Relaxed structures: In0.625Al0.375As0.9375P0.0625/Al0.875Ga0.125Sb on GaSb(001)

Each layer is strained to the substrate's lattice, and an alloy is one quasirandom cell.

A superlattice of the two layers (Al30As22Ga3In15P2Sb24), relaxed in r2SCAN:
96
Lattice="8.6394 0 0 0 8.6394 0 0 0 35.6902" pbc="T T T"
In 8.611 4.336 0.639
Al 4.343 4.336 0.657
Al 4.391 8.613 0.701
In 8.566 8.614 0.664
As 2.253 -0.001 1.992
As 2.254 4.319 2.002
As 6.379 4.415 2.091
P 6.378 8.54 2.087
Al 6.441 6.528 3.443
In 6.441 2.116 3.486
In 2.189 2.155 3.512
In 2.185 6.485 3.507
As 8.509 6.49 4.843
As 4.444 6.489 4.899
As 4.323 2.155 5.037
As 8.628 2.154 4.973
In 8.587 4.362 6.441
In 4.365 4.365 6.46
In 4.359 8.597 6.473
In 8.594 8.6 6.455
As 2.163 4.431 7.92
As 2.163 8.527 7.924
As 6.471 4.32 8.045
As 6.471 8.638 8.048
In 2.204 2.153 9.326
Al 6.451 2.159 9.329
Al 2.194 6.484 9.308
Al 6.453 6.478 9.316
As 8.638 6.484 10.517
As 8.529 2.152 10.641
As 4.331 6.484 10.684
As 4.447 2.15 10.806
Al 4.359 4.354 12.055
In 8.597 4.359 12.064
Al 4.398 8.597 12.091
In 8.558 8.593 12.089
As 2.264 4.324 13.38
As 2.263 8.636 13.372
As 6.368 4.439 13.513
P 6.363 8.517 13.503
In 6.43 2.117 14.856
In 2.2 2.157 14.879
In 2.196 6.484 14.894
Al 6.427 6.529 14.884
As 8.627 2.153 16.343
As 8.529 6.495 16.266
As 4.324 2.159 16.441
As 4.418 6.491 16.364
Al 8.608 4.337 17.601
Al 8.618 8.628 17.626
Ga 4.347 4.338 17.703
Al 4.336 8.628 17.69
Sb 6.494 0.002 19.225
Sb 2.138 4.34 19.163
Sb 6.5 4.322 19.224
Sb 2.141 8.624 19.183
Al 2.152 2.165 20.719
Al 2.152 6.479 20.746
Al 6.486 2.16 20.765
Al 6.487 6.483 20.765
Sb 0.01 2.163 22.307
Sb 4.31 2.162 22.294
Sb 0.005 6.479 22.314
Sb 4.315 6.479 22.3
Al 0.003 0 23.862
Al 4.318 0 23.855
Al 0.002 4.321 23.861
Al 4.319 4.321 23.855
Sb 2.162 0 25.412
Sb 2.16 4.319 25.407
Sb 6.481 4.325 25.411
Sb 6.479 8.634 25.415
Al 2.158 2.163 26.96
Al 6.485 2.164 26.964
Al 2.157 6.476 26.958
Ga 6.482 6.475 26.964
Sb 0.004 2.161 28.52
Sb 4.319 2.168 28.499
Sb 4.323 6.471 28.5
Sb 8.637 6.477 28.518
Al 4.323 0.003 30.037
Ga 4.318 4.317 30.04
Al 0.003 0.001 30.075
Al 0.007 4.317 30.08
Sb 2.186 0.008 31.611
Sb 6.46 0.003 31.6
Sb 2.193 4.309 31.624
Sb 6.452 4.314 31.594
Al 6.431 6.476 33.138
Al 2.22 2.148 33.201
Al 6.431 2.16 33.154
Al 2.218 6.487 33.158
Sb 8.621 2.151 34.625
Sb 8.636 6.482 34.581
Sb 4.354 2.144 34.821
Sb 4.334 6.488 34.776
